Relaxed structures from a DFT study of these cases:
- B on Si's site with added H near the interface of HfO2/SiO2 on Si0.75Ge0.25(001) strained to Si
- B on Si's site near the interface of HfO2/SiO2 on Si0.75Ge0.25(001) strained to Si

They can include metastable forms and reference structures, such as a clean host or a free molecule. Learned potentials proposed many of the starting structures, and made any amorphous part.

A periodic cell (BGe22H5Hf33O130Si99, charge -1, net moment 1 μB), relaxed in r2SCAN:
290
Lattice="10.8885 0 0 0 10.8885 0 1.0626 -0.3853 38.1647" pbc="T T T"
O 2.843 2.776 0.064
O 8.311 8.149 0.109
Si 4.049 3.871 0.234
Si 9.477 9.283 0.21
Si 1.597 1.758 0.336
Si 1.998 7.068 0.308
Si 4.069 9.396 0.287
Si 7.208 6.995 0.408
Si 7.501 1.812 0.502
Si 9.143 3.58 0.492
Ge 2.83 0.067 1.547
Si 0.243 8.15 1.511
Si 8.513 0.06 1.647
Si 5.675 2.785 1.622
Si 3.07 5.515 1.65
Ge 5.59 8.192 1.637
Ge 8.31 5.405 1.733
Ge 0.07 2.766 1.77
Si 4.29 1.384 2.953
Ge 1.558 4.218 3.011
Si 9.808 6.802 2.975
Si 1.522 9.536 2.979
Ge 7.018 9.623 2.983
Si 6.923 4.111 3.138
Si 4.338 6.817 3.119
Si 9.767 1.307 3.182
Si 5.609 0.05 4.389
Ge 2.929 2.744 4.377
Si 8.348 2.731 4.435
Si 0.201 5.517 4.447
Si 2.915 8.213 4.378
Ge 8.4 8.169 4.364
Si 0.26 -0.029 4.478
Si 5.658 5.488 4.523
Si 1.579 1.378 5.829
Si 6.97 1.392 5.756
Si 4.27 4.115 5.789
Si 9.737 4.107 5.8
Si 7.038 6.847 5.848
Si 1.571 6.865 5.761
Si 9.739 9.538 5.78
Si 4.284 9.554 5.792
Ge 8.353 0.034 7.129
Si 2.966 0.055 7.185
Si 0.206 2.746 7.195
Ge 5.608 2.728 7.166
Ge 2.923 5.495 7.155
Si 8.4 5.476 7.188
Si 5.656 8.208 7.205
Ge 11.067 8.161 7.168
Ge 1.561 9.575 8.55
Si 4.288 1.382 8.616
Si 9.698 1.395 8.555
Si 1.59 4.113 8.554
Ge 6.993 4.126 8.573
Si 4.325 6.8 8.578
Si 9.723 6.814 8.595
Si 7.001 9.6 8.572
Si 11.017 0.018 9.903
Si 11.125 5.46 9.913
Si 8.355 8.226 9.909
Si 5.706 0.089 9.99
Ge 8.284 2.675 10.017
Si 2.988 2.824 9.952
Si 5.597 5.413 10.008
Ge 2.964 8.177 9.953
Si 1.546 1.404 11.111
Si 9.74 4.106 11.211
Si 6.958 6.882 11.221
Si 1.585 6.789 11.322
Si 4.364 9.576 11.277
Si 9.666 9.576 11.345
Si 4.435 3.96 11.527
Si 6.831 1.484 11.576
Ge 2.97 0.147 12.489
Ge 11.045 2.659 12.531
Ge 8.501 5.652 12.488
Si 11.128 8.221 12.641
B 5.588 2.679 12.731
Si 2.992 5.487 12.705
Ge 5.661 8.187 12.74
Si 8.28 -0.004 12.802
H 7.527 4.729 13.447
Si 1.657 9.626 13.84
Si 4.386 1.477 13.91
Ge 1.522 4.07 13.897
Si 9.748 1.323 14.048
Si 9.787 6.913 14.04
Si 4.219 6.905 14.181
Si 6.492 3.613 14.326
Ge 6.997 9.502 14.359
Si 2.695 2.505 15.169
Si 10.795 5.169 15.18
Si 0.561 0.204 15.261
Si 8.552 2.892 15.285
Si 3.264 8.811 15.323
Si 5.027 10.516 15.309
Si 5.768 5.626 15.406
Si 8.195 7.74 15.568
O 1.655 1.345 15.694
O 9.574 4.147 15.665
O 7.13 6.507 15.687
H 0.626 5.716 16.348
O 3.1 3.287 16.551
H 5.257 0.053 16.724
O 8.236 2.113 16.706
O 11.177 10.293 16.684
O 2.463 8.689 16.801
O 5.11 5.487 16.912
O 8.797 7.948 17.105
Si 1.243 9.376 17.638
O 6.542 3.599 18.005
Si 2.63 3.345 18.088
Si 7.892 2.712 18.158
O 1.107 3.953 18.238
O 10.049 5.879 18.212
Si 5.338 4.653 18.26
Si 9.751 7.465 18.328
O 11.161 8.257 18.302
O 2.691 1.862 18.715
O 9.27 3.435 18.676
O 3.87 4.157 18.787
Si 10.544 4.458 18.819
O 1.901 10.237 18.854
O 7.422 1.553 19.17
O 5.946 5.558 19.467
Si 2.055 0.74 19.664
O 8.997 7.732 19.782
O 0.573 1.3 20.06
O 6.67 10.081 20.149
Si 7.534 0.559 20.417
O 10.771 4.691 20.4
O 9.131 0.262 20.59
O 2.921 0.559 21.023
Si 6.388 5.172 20.97
Si 10.393 1.033 21.212
O 7.836 4.524 21.254
Si 9.197 7.978 21.371
Hf 6.005 8.792 21.459
O 5.292 4.138 21.614
O 6.379 6.646 21.679
O 10.364 8.941 21.747
O 7.091 1.201 21.828
O 3.259 5.746 21.826
Hf 9.727 4.455 21.981
O 10.026 2.405 22.077
O 4.155 8.221 22.057
O 9.327 6.57 22.236
O 7.856 8.556 22.207
O 2.85 3.132 22.328
O 1.554 7.686 22.309
Si 3.892 4.351 22.354
O 11.044 0.269 22.492
Si 3.017 7.172 22.531
O 5.402 10.26 22.736
Hf 3.142 1.021 22.926
O 11.294 4.806 23.313
Hf 0.693 9.223 23.278
O 2.586 9.946 23.447
Hf 7.583 6.62 23.486
Hf 6.578 0.834 23.7
O 4.898 1.938 23.74
O 1.592 1.8 23.892
O 3.839 4.584 24.014
O 6.471 4.994 23.986
Hf 10.434 1.527 24.113
O 8.861 4.854 24.118
O 8.409 1.967 24.182
O 3.345 7.191 24.208
O 5.882 7.598 24.21
Hf 1.845 3.813 24.333
Hf 4.441 9.177 24.28
O 11.463 7.817 24.818
Hf 10.429 6.023 24.892
O 8.727 7.441 24.946
O 10.634 10.588 24.892
Hf 5.04 5.909 25.146
O 6.219 10.13 25.056
O 3.716 0.32 25.223
Hf 7.505 3.595 25.174
O 11 3.056 25.418
O 1.377 5.467 25.631
O 6.575 1.658 25.709
Hf 4.537 2.182 25.872
O 2.714 2.998 26.062
O 5.587 3.996 26.096
Hf 2.155 7.304 26.168
O 3.714 8.757 26.187
O 6.697 6.26 26.489
O 3.758 6.01 26.67
O 8.6 9.758 26.684
O 9.787 5.985 26.769
Hf 6.815 -0.255 26.918
Hf 8.296 7.573 26.94
Hf 10.521 10.407 26.947
O 1.454 0.761 27.01
O 1.279 9.106 27.028
O 7.995 3.745 27.068
Hf 3.02 10.459 27.061
O 9.923 1.439 27.196
Hf 0.938 2.701 27.316
O 4.689 0.88 27.514
O 6.489 8.806 27.718
Hf 6.508 4.903 28.054
O 1.943 6.892 28.231
O 9.971 7.935 28.179
O 7.264 1.122 28.353
O 10.389 3.902 28.359
Hf 8.876 2.483 28.538
O 2.239 3.779 28.479
O 4.902 3.662 28.622
Hf 3.377 5.459 28.654
O 8.022 6.16 28.71
Hf 9.954 5.843 28.91
O 5.222 6.379 29.009
O 2.77 9.708 29.027
O 10.618 10.322 29.033
Hf 0.832 8.5 29.137
Hf 5.595 1.87 29.364
O 0.922 1.856 29.506
Hf 5.761 8.318 29.549
O 7.298 3.458 29.563
O 5.408 10.477 29.822
O 3.725 1.497 30.053
O 11.066 6.925 30.271
O 9.277 1.87 30.432
Hf 2.353 2.959 30.36
O 2.899 5.102 30.54
O 7.379 8.197 30.524
Hf 10.897 0.478 30.744
Hf 3.603 10.352 30.68
O 9.536 4.656 30.89
O 4.398 8.46 31.047
O 0.915 9.35 31.046
O 5.846 2.497 31.396
Hf 7.926 3.234 31.555
O 1.943 0.845 31.758
O 1.049 3.675 31.811
Si 10.571 4.492 32.112
Si 7.707 8.393 32.094
O 3.497 3.369 32.228
O 7.067 4.921 32.222
Hf 11.161 7.859 32.306
O 9.876 0.083 32.434
O 2.388 7.201 32.418
O 9.168 7.829 32.355
O 7.46 9.94 32.469
Hf 2.508 5.172 32.622
Si 4.829 2.591 32.674
O 7.8 1.692 32.779
O 11.229 5.802 32.778
O 6.494 7.58 32.907
O 3.206 9.827 32.857
O 4.258 1.104 33.034
Si 8.403 0.235 33.082
Si 2.744 0.466 33.149
O 4.718 5.933 33.093
Hf 4.048 7.94 33.123
O 9.743 3.578 33.206
Si 6.368 5.926 33.243
O 5.437 3.312 34.003
O 11.188 8.718 34.088
O 1.918 0.773 34.462
O 2.436 5.183 34.579
O 8.255 0.055 34.703
O 7.18 5.829 34.653
Si 9.969 3.426 34.874
O 3.409 7.593 34.972
O 11.499 2.877 35.196
O 8.774 2.498 35.401
O 9.63 4.908 35.406
O 9.251 7.463 35.384
O 3.479 2.538 35.467
Si 5.107 2.792 35.536
Si 10.749 8.134 35.524
Si 1.948 1.956 35.586
Si 8.482 6.055 35.616
Si 2.431 6.433 35.608
Si 7.795 1.23 35.718
O 6.183 1.554 35.657
O 11.81 6.963 35.865
O 5.444 3.786 36.781
O 10.816 9.206 36.768
O 1.853 1.269 37.045
O 2.835 5.864 37.074
O 7.868 5.982 37.112
O 8.12 0.772 37.218
H 5.78 9.58 37.238
H 10.693 3.614 37.327
O 4.018 7.912 37.967

A periodic cell (BGe22H5Hf33O130Si99, charge -1, net moment 1 μB), relaxed in r2SCAN:
290
Lattice="10.8885 0 0 0 10.8885 0 1.0626 -0.3853 38.1647" pbc="T T T"
O 2.862 2.782 0.065
O 8.328 8.155 0.114
Si 4.067 3.881 0.231
Si 9.492 9.292 0.208
Si 1.613 1.768 0.338
Si 2.016 7.08 0.303
Si 4.083 9.407 0.282
Si 7.221 7.003 0.411
Si 7.529 1.834 0.49
Si 9.168 3.602 0.483
Ge 2.847 0.075 1.548
Si 0.263 8.163 1.509
Si 8.534 0.082 1.638
Si 5.705 2.799 1.616
Si 3.09 5.529 1.645
Ge 5.603 8.206 1.635
Ge 8.324 5.413 1.74
Ge 0.087 2.782 1.769
Si 4.325 1.395 2.934
Ge 1.576 4.237 3.003
Si 9.826 6.816 2.969
Si 1.539 9.546 2.984
Ge 7.034 9.652 2.964
Si 4.354 6.83 3.122
Si 9.786 1.321 3.183
Si 6.938 4.12 3.15
Ge 2.971 2.762 4.34
Ge 8.418 8.202 4.333
Si 5.624 0.057 4.385
Si 8.367 2.739 4.442
Si 0.216 5.53 4.444
Si 2.93 8.222 4.386
Si 0.282 -0.013 4.481
Si 5.675 5.508 4.532
Si 1.643 1.398 5.793
Si 6.985 1.391 5.761
Si 4.276 4.129 5.789
Si 9.757 4.12 5.802
Si 1.58 6.872 5.77
Si 7.062 6.898 5.827
Si 9.754 9.546 5.774
Si 4.3 9.562 5.801
Ge 8.352 0.013 7.141
Si 2.983 0.064 7.191
Ge 5.606 2.722 7.157
Si 0.277 2.76 7.151
Ge 2.923 5.498 7.176
Si 8.421 5.53 7.159
Si 5.668 8.221 7.22
Ge 11.074 8.171 7.176
Si 9.807 1.369 8.452
Ge 6.957 4.216 8.484
Si 4.298 1.389 8.633
Si 1.585 4.121 8.589
Si 4.328 6.806 8.592
Si 9.731 6.828 8.616
Ge 1.568 9.585 8.559
Si 7.009 9.59 8.622
Ge 8.591 2.956 9.655
Si 11.013 0.01 9.927
Si 5.685 0.077 10.024
Si 2.987 2.818 9.973
Si 5.589 5.412 10.028
Si 11.132 5.493 9.96
Ge 2.965 8.187 9.967
Si 8.347 8.193 9.962
H 7.731 2.07 10.885
Si 1.542 1.399 11.132
Si 9.737 4.178 11.285
Si 6.961 6.822 11.292
Si 4.347 9.574 11.31
Si 1.594 6.815 11.351
Si 9.64 9.576 11.376
Si 4.426 3.954 11.551
Si 6.664 1.323 11.804
Ge 2.95 0.143 12.535
Ge 11.014 2.641 12.535
Ge 8.245 5.41 12.696
Si 2.991 5.486 12.727
Si 11.07 8.184 12.671
B 5.57 2.712 12.823
Ge 5.651 8.175 12.762
Si 8.248 -0.056 12.896
Ge 1.506 4.06 13.897
Si 1.617 9.602 13.871
Si 4.354 1.481 13.973
Si 6.784 3.923 14.015
Si 9.686 6.832 14.033
Si 9.729 1.317 14.083
Si 4.215 6.899 14.216
Ge 6.977 9.468 14.421
Si 2.646 2.492 15.203
Si 10.821 5.191 15.203
Si 0.531 0.182 15.298
Si 8.583 2.965 15.259
Si 3.243 8.8 15.343
Si 5.815 5.645 15.399
Si 5.005 10.505 15.35
Si 8.197 7.745 15.623
O 1.605 1.339 15.737
O 9.663 4.125 15.752
O 7.097 6.564 15.856
H 0.676 5.783 16.337
O 8.075 2.211 16.633
O 3.057 3.285 16.571
O 11.157 10.261 16.718
H 5.225 0.024 16.772
O 2.454 8.667 16.824
O 5.117 5.32 16.853
O 8.839 8.001 17.13
Si 1.241 9.356 17.666
Si 2.576 3.354 18.103
Si 7.834 2.682 18.15
O 6.439 3.5 18.176
O 1.045 3.936 18.224
O 10.011 5.874 18.201
Si 5.283 4.623 18.282
Si 9.758 7.465 18.353
O 11.182 8.232 18.357
O 9.212 3.419 18.644
O 2.665 1.877 18.741
O 3.79 4.202 18.804
Si 10.484 4.441 18.8
O 1.912 10.235 18.86
O 7.49 1.425 19.091
O 5.897 5.584 19.449
Si 2.038 0.737 19.673
O 8.994 7.722 19.801
O 11.43 1.272 20.055
O 6.661 10.038 20.145
Si 7.527 0.515 20.403
O 10.716 4.665 20.382
O 9.115 0.215 20.645
Si 6.364 5.17 20.945
O 2.901 0.555 21.03
Si 10.38 1.01 21.224
O 7.812 4.518 21.226
Si 9.184 7.966 21.39
Hf 5.988 8.765 21.461
O 5.27 4.134 21.592
O 6.364 6.633 21.675
O 7.048 1.2 21.783
O 3.236 5.737 21.827
O 10.344 8.931 21.777
Hf 9.697 4.437 21.978
O 10.012 2.388 22.079
O 4.136 8.21 22.058
O 9.313 6.553 22.244
O 7.839 8.538 22.221
O 2.832 3.123 22.325
Si 3.875 4.342 22.346
O 1.536 7.675 22.319
O 11.055 0.263 22.501
Si 2.999 7.162 22.535
O 5.391 10.246 22.729
Hf 3.124 1.013 22.931
O 11.273 4.79 23.305
Hf 0.683 9.216 23.292
Hf 7.566 6.606 23.488
O 2.579 9.935 23.452
Hf 6.564 0.83 23.672
O 4.883 1.929 23.729
O 1.58 1.796 23.902
O 3.829 4.573 24.008
O 6.453 4.978 23.982
Hf 10.424 1.521 24.118
O 8.843 4.84 24.117
O 8.394 1.955 24.165
O 3.332 7.18 24.211
O 5.867 7.586 24.207
Hf 1.831 3.809 24.329
Hf 4.432 9.17 24.279
O 11.448 7.81 24.827
Hf 10.416 6.012 24.886
O 8.714 7.43 24.943
O 10.624 10.582 24.896
O 6.211 10.128 25.043
Hf 5.025 5.897 25.144
O 3.706 0.314 25.222
Hf 7.489 3.582 25.172
O 10.986 3.053 25.42
O 1.365 5.461 25.623
O 6.562 1.651 25.694
Hf 4.525 2.175 25.866
O 2.703 2.994 26.06
O 5.574 3.988 26.098
Hf 2.144 7.296 26.169
O 3.704 8.751 26.186
O 6.687 6.253 26.485
O 3.746 6.001 26.669
O 8.592 9.751 26.678
O 9.778 5.979 26.765
Hf 6.809 -0.258 26.905
Hf 8.288 7.566 26.936
O 1.446 0.755 27.011
O 1.273 9.102 27.029
Hf 10.512 10.399 26.95
O 7.985 3.738 27.064
Hf 3.012 10.454 27.061
O 9.914 1.432 27.194
Hf 0.932 2.696 27.316
O 4.679 0.879 27.51
O 6.479 8.807 27.712
Hf 6.501 4.899 28.052
O 1.934 6.886 28.23
O 9.966 7.932 28.173
O 7.255 1.119 28.342
O 10.381 3.897 28.356
Hf 8.868 2.478 28.534
O 2.231 3.777 28.478
O 4.895 3.663 28.628
Hf 3.373 5.456 28.655
O 8.016 6.157 28.706
Hf 9.949 5.84 28.906
O 5.217 6.379 29.006
O 2.765 9.703 29.026
O 10.611 10.317 29.035
Hf 0.826 8.496 29.137
Hf 5.589 1.865 29.362
O 0.918 1.852 29.506
Hf 5.757 8.319 29.546
O 7.294 3.454 29.56
O 5.402 10.477 29.821
O 3.719 1.494 30.052
O 11.059 6.923 30.269
O 9.271 1.865 30.428
Hf 2.35 2.957 30.36
O 2.894 5.1 30.54
O 7.376 8.198 30.521
Hf 10.893 0.476 30.744
Hf 3.597 10.35 30.68
O 9.534 4.653 30.888
O 4.396 8.459 31.044
O 0.915 9.347 31.045
O 5.844 2.494 31.393
Hf 7.923 3.232 31.553
O 1.94 0.843 31.76
O 1.047 3.672 31.811
Si 10.569 4.491 32.11
Si 7.706 8.393 32.091
O 3.496 3.368 32.227
O 7.068 4.919 32.224
Hf 11.16 7.857 32.305
O 9.875 0.083 32.434
O 2.387 7.199 32.416
O 9.166 7.83 32.352
O 7.459 9.94 32.468
Hf 2.506 5.17 32.623
Si 4.828 2.59 32.672
O 7.798 1.692 32.778
O 11.228 5.8 32.775
O 6.494 7.579 32.904
O 3.205 9.825 32.856
O 4.257 1.103 33.034
Si 8.402 0.235 33.082
Si 2.743 0.465 33.15
O 4.719 5.931 33.094
Hf 4.048 7.938 33.12
O 9.743 3.577 33.205
Si 6.37 5.926 33.245
O 5.44 3.311 34
O 11.191 8.718 34.085
O 1.922 0.773 34.466
O 2.435 5.185 34.58
O 8.255 0.057 34.703
O 7.183 5.832 34.654
Si 9.972 3.428 34.873
O 3.409 7.596 34.969
O 11.502 2.878 35.196
O 8.777 2.501 35.399
O 9.633 4.911 35.403
O 9.255 7.467 35.384
O 3.483 2.543 35.466
Si 5.111 2.795 35.535
Si 10.753 8.137 35.523
Si 1.953 1.96 35.588
Si 8.486 6.058 35.617
Si 2.433 6.436 35.607
Si 7.799 1.233 35.717
O 6.186 1.557 35.658
O 11.812 6.965 35.867
O 5.453 3.794 36.775
O 10.823 9.212 36.764
O 1.864 1.278 37.049
O 2.844 5.871 37.072
O 7.879 5.988 37.116
O 8.13 0.78 37.217
H 5.796 9.594 37.236
H 10.728 3.659 37.329
O 4.034 7.923 37.956

A periodic cell (BGe22H5Hf33O130Si99), relaxed in r2SCAN:
290
Lattice="10.8885 0 0 0 10.8885 0 1.0626 -0.3853 38.1647" pbc="T T T"
O 2.835 2.776 0.088
O 8.305 8.144 0.135
Si 4.043 3.871 0.23
Si 9.471 9.279 0.206
Si 1.588 1.757 0.334
Si 1.992 7.066 0.3
Si 4.063 9.399 0.289
Si 7.2 6.988 0.407
Si 7.495 1.81 0.497
Si 9.134 3.58 0.495
Si 0.237 8.146 1.508
Ge 2.82 0.067 1.551
Si 8.509 0.059 1.643
Si 5.668 2.784 1.619
Si 3.064 5.515 1.646
Ge 5.582 8.188 1.636
Ge 8.295 5.399 1.743
Ge 0.059 2.761 1.77
Si 4.283 1.387 2.95
Ge 1.548 4.22 3.003
Si 9.798 6.8 2.971
Si 1.511 9.533 2.978
Ge 7.012 9.622 2.978
Si 6.906 4.104 3.145
Si 4.327 6.817 3.118
Si 9.759 1.303 3.183
Si 5.606 0.053 4.381
Ge 2.916 2.745 4.37
Si 8.334 2.722 4.434
Si 0.191 5.515 4.44
Si 2.904 8.212 4.376
Ge 8.393 8.169 4.361
Si 0.249 -0.036 4.481
Si 5.642 5.489 4.527
Si 1.572 1.378 5.823
Si 6.97 1.374 5.766
Si 4.25 4.114 5.791
Si 9.719 4.107 5.785
Si 7.029 6.848 5.844
Si 1.555 6.865 5.757
Si 9.73 9.53 5.787
Si 4.275 9.564 5.776
Ge 8.347 0.011 7.156
Si 2.959 0.054 7.18
Ge 5.602 2.726 7.152
Si 11.06 2.734 7.174
Ge 2.895 5.492 7.16
Si 8.398 5.479 7.184
Si 5.653 8.231 7.185
Ge 11.06 8.156 7.177
Si 1.51 4.126 8.535
Si 4.294 6.848 8.537
Ge 1.555 9.579 8.549
Si 4.303 1.372 8.602
Si 9.699 1.383 8.567
Ge 7.002 4.105 8.555
Si 9.71 6.813 8.606
Si 6.995 9.574 8.605
Si 11.025 0.01 9.924
Si 2.898 2.776 9.868
Si 5.654 5.514 9.914
Si 5.703 0.081 10.008
Ge 8.303 2.678 10.024
Si 11.073 5.454 9.954
Ge 2.952 8.194 9.965
Si 8.351 8.194 9.958
Si 1.551 1.386 11.158
Si 4.152 4.272 11.21
Si 9.687 4.112 11.288
Si 1.536 6.824 11.317
Si 6.99 6.83 11.314
Si 4.369 9.573 11.297
Si 9.678 9.561 11.366
Si 6.917 1.42 11.58
H 4.994 3.277 12.211
Ge 3.006 0.146 12.539
Ge 11.048 2.66 12.548
Ge 8.288 5.413 12.714
Si 2.929 5.573 12.744
Si 11.082 8.189 12.68
Si 8.332 -0.024 12.838
Ge 5.679 8.196 12.755
B 5.845 2.528 12.96
Ge 1.565 4.043 13.904
Si 1.671 9.589 13.861
Si 4.452 1.409 14.017
Si 9.797 1.307 14.088
Si 6.892 3.925 14.082
Si 9.735 6.817 14.054
Si 4.259 6.909 14.204
Ge 7.039 9.492 14.38
Si 2.741 2.492 15.202
Si 10.899 5.188 15.228
Si 0.602 0.174 15.29
Si 8.683 2.942 15.307
Si 5.84 5.649 15.411
Si 3.277 8.78 15.357
Si 5.066 10.446 15.387
Si 8.243 7.76 15.614
O 1.702 1.32 15.684
O 9.763 4.105 15.778
O 7.106 6.608 15.816
H 0.764 5.803 16.341
O 3.097 3.291 16.572
O 8.166 2.174 16.659
O 11.217 10.275 16.71
H 5.298 -0.026 16.801
O 2.484 8.656 16.823
O 5.127 5.365 16.856
O 8.866 8.009 17.12
Si 1.278 9.36 17.678
Si 2.607 3.354 18.111
O 6.485 3.528 18.07
Si 7.869 2.692 18.161
O 1.08 3.947 18.22
O 10.048 5.881 18.176
Si 5.32 4.63 18.273
O 11.205 8.241 18.344
Si 9.783 7.469 18.355
O 9.242 3.436 18.649
O 2.687 1.871 18.727
O 3.834 4.194 18.796
Si 10.518 4.457 18.809
O 1.954 10.237 18.86
O 7.466 1.473 19.118
O 5.945 5.567 19.442
Si 2.069 0.74 19.684
O 9.014 7.723 19.791
O 0.57 1.27 20.051
O 6.672 10.053 20.142
Si 7.539 0.528 20.412
O 10.746 4.693 20.383
O 9.134 0.237 20.607
O 2.934 0.563 21.033
Si 6.389 5.175 20.954
Si 10.395 1.018 21.217
O 7.835 4.519 21.225
Si 9.202 7.975 21.385
Hf 6.002 8.783 21.471
O 5.288 4.143 21.59
O 6.386 6.645 21.664
O 10.369 8.939 21.75
O 7.078 1.198 21.801
O 3.255 5.743 21.822
Hf 9.72 4.447 21.984
O 4.15 8.216 22.043
O 10.03 2.399 22.064
O 9.327 6.563 22.236
O 7.86 8.553 22.213
O 2.854 3.127 22.323
Si 3.893 4.35 22.348
O 1.551 7.681 22.311
O 11.055 0.267 22.496
Si 3.015 7.169 22.529
O 5.397 10.261 22.734
Hf 3.148 1.02 22.944
O 11.293 4.799 23.304
Hf 0.696 9.22 23.285
O 2.588 9.941 23.448
Hf 7.583 6.619 23.488
Hf 6.58 0.836 23.69
O 4.903 1.942 23.739
O 1.593 1.802 23.894
O 3.843 4.584 24.007
O 6.471 4.993 23.978
Hf 10.437 1.526 24.116
O 8.86 4.848 24.108
O 8.409 1.966 24.166
O 3.348 7.191 24.205
O 5.882 7.6 24.196
Hf 1.848 3.815 24.331
Hf 4.44 9.179 24.283
O 11.462 7.814 24.82
Hf 10.429 6.017 24.89
O 8.729 7.436 24.944
O 10.637 10.588 24.893
Hf 5.04 5.909 25.142
O 6.22 10.134 25.05
O 3.715 0.323 25.217
Hf 7.504 3.591 25.171
O 10.999 3.059 25.417
O 1.379 5.466 25.625
O 6.58 1.658 25.703
Hf 4.541 2.184 25.876
O 2.716 2.998 26.058
O 5.587 3.997 26.09
Hf 2.156 7.302 26.168
O 3.714 8.758 26.187
O 6.697 6.26 26.483
O 3.759 6.009 26.667
O 8.602 9.754 26.679
O 9.788 5.981 26.766
Hf 6.82 -0.258 26.914
Hf 8.298 7.571 26.939
Hf 10.521 10.406 26.947
O 1.455 0.762 27.009
O 1.28 9.106 27.027
O 7.995 3.743 27.064
Hf 3.02 10.46 27.061
O 9.922 1.439 27.192
Hf 0.937 2.702 27.314
O 4.689 0.879 27.511
O 6.492 8.805 27.716
Hf 6.507 4.902 28.049
O 1.941 6.888 28.229
O 9.973 7.931 28.177
O 7.263 1.12 28.349
O 10.388 3.9 28.36
Hf 8.874 2.481 28.535
O 2.239 3.776 28.478
O 4.902 3.658 28.615
Hf 3.377 5.457 28.651
O 8.022 6.159 28.706
Hf 9.954 5.841 28.908
O 5.222 6.377 29.007
O 2.77 9.706 29.025
O 10.617 10.32 29.032
Hf 0.832 8.498 29.136
Hf 5.594 1.867 29.361
O 0.919 1.854 29.508
Hf 5.761 8.316 29.547
O 7.296 3.455 29.561
O 5.405 10.473 29.82
O 3.724 1.495 30.055
O 11.064 6.925 30.273
O 9.272 1.866 30.432
Hf 2.351 2.956 30.359
O 2.898 5.101 30.539
O 7.377 8.195 30.526
Hf 10.894 0.476 30.743
Hf 3.601 10.35 30.678
O 9.533 4.653 30.894
O 4.399 8.458 31.048
O 0.917 9.349 31.045
O 5.846 2.492 31.397
Hf 7.923 3.231 31.551
O 1.942 0.845 31.76
O 1.049 3.676 31.813
Si 10.57 4.492 32.114
Si 7.704 8.393 32.096
O 3.496 3.369 32.229
O 7.067 4.916 32.228
Hf 11.157 7.857 32.299
O 9.876 0.08 32.436
O 2.386 7.201 32.419
O 9.165 7.831 32.362
O 7.456 9.94 32.472
Hf 2.507 5.173 32.617
Si 4.827 2.59 32.672
O 7.801 1.694 32.788
O 11.227 5.802 32.78
O 6.492 7.579 32.91
O 3.206 9.826 32.859
O 4.256 1.107 33.045
Si 8.402 0.234 33.081
Si 2.743 0.465 33.148
O 4.716 5.931 33.096
Hf 4.047 7.94 33.118
O 9.747 3.576 33.213
Si 6.366 5.925 33.243
O 5.433 3.311 34.005
O 11.188 8.712 34.091
O 1.917 0.772 34.466
O 2.429 5.179 34.58
O 8.255 0.054 34.706
O 7.175 5.827 34.658
Si 9.967 3.425 34.875
O 3.407 7.593 34.976
O 11.495 2.876 35.213
O 8.776 2.497 35.416
O 9.627 4.904 35.417
O 9.248 7.46 35.399
O 3.477 2.535 35.485
Si 5.104 2.79 35.532
Si 10.748 8.128 35.522
Si 1.944 1.954 35.586
Si 8.478 6.05 35.614
Si 2.429 6.432 35.6
Si 7.794 1.229 35.714
O 6.181 1.556 35.667
O 11.81 6.964 35.883
O 5.437 3.783 36.786
O 10.806 9.202 36.773
O 1.848 1.266 37.05
O 2.837 5.861 37.072
O 7.865 5.976 37.117
O 8.112 0.768 37.221
H 5.778 9.588 37.248
H 10.693 3.632 37.341
O 4.009 7.918 37.979
